Relaxed structures: Sr on CdSe(10-10)

The contact is strained to fit the semiconductor's face, in one or more orientations, and the learned potential PET-MAD chose the terminations. DFT then relaxed each cell, with the semiconductor's middle held.

A periodic cell with two interfaces (Cd23Se30Sr20), relaxed in r2SCAN:
73
Lattice="4.3461 7.0889 0 -4.3461 7.0889 0 0.5042 -0.5111 39.9161" pbc="T T T"
Se 0 0.879 0.627
Cd 0 3.544 0.627
Se 0 7.968 0.627
Cd 0 10.633 0.627
Se 0 4.424 3.136
Cd 0 7.088 3.136
Cd 4.346 7.089 3.136
Se 0 11.513 3.136
Cd 2.173 3.544 4.391
Se -2.173 7.968 4.391
Se 2.173 7.968 4.391
Cd 2.173 10.633 4.391
Cd 0.747 6.675 6.695
Se -1.778 4.187 6.872
Se 2.536 4.597 6.923
Cd -2.085 6.962 6.906
Cd 4.02 6.865 7.819
Sr 0.365 9.738 8.194
Sr 0.431 3.162 8.687
Cd -0.945 6.207 9.61
Se 2.675 8.24 9.843
Se -1.637 9.083 10.372
Sr 0.542 0.743 12.097
Sr 0.559 7.896 12.133
Se -1.638 6.548 13.932
Se 2.721 6.528 13.941
Se 0.508 2.844 14.242
Se 0.563 9.954 14.318
Sr 0.529 5.385 15.524
Sr 0.551 12.503 15.574
Sr 2.725 8.833 15.843
Sr -1.652 8.874 15.802
Sr 2.705 4.664 19.549
Sr 0.541 1.102 19.61
Sr -1.63 4.659 19.553
Sr 0.533 8.19 19.593
Sr -1.632 7.151 23.23
Sr 2.713 7.151 23.233
Sr 0.539 3.574 23.318
Sr 0.541 10.624 23.281
Se 0.54 6.084 25.146
Se 0.543 13.092 25.081
Se -1.615 9.506 25.177
Se 2.692 9.504 25.184
Sr -1.609 4.921 26.891
Sr 2.697 4.923 26.891
Sr 0.54 1.242 27.119
Sr 0.529 8.462 27.365
Se -1.677 7.046 29.017
Se 2.737 7.055 29.011
Cd -1.007 2.966 29.397
Cd 2.117 2.963 29.379
Cd 0.551 11.452 29.426
Cd -1.656 6.544 31.649
Cd 2.673 6.535 31.637
Se -1.717 3.863 31.87
Se 2.711 3.856 31.875
Se 0.504 0.317 32.927
Se 0.511 7.359 32.941
Cd 0.497 2.97 33.09
Cd 0.498 9.988 33.122
Se 0.504 3.913 35.525
Cd -3.842 6.577 35.525
Cd 0.504 6.577 35.525
Se 0.504 11.002 35.525
Cd -1.669 3.033 36.78
Se -1.669 7.457 36.78
Se 2.677 7.457 36.78
Cd -1.669 10.122 36.78
Se -1.669 3.913 39.289
Se 2.677 3.913 39.289
Cd -1.669 6.577 39.289
Cd 2.677 6.577 39.289
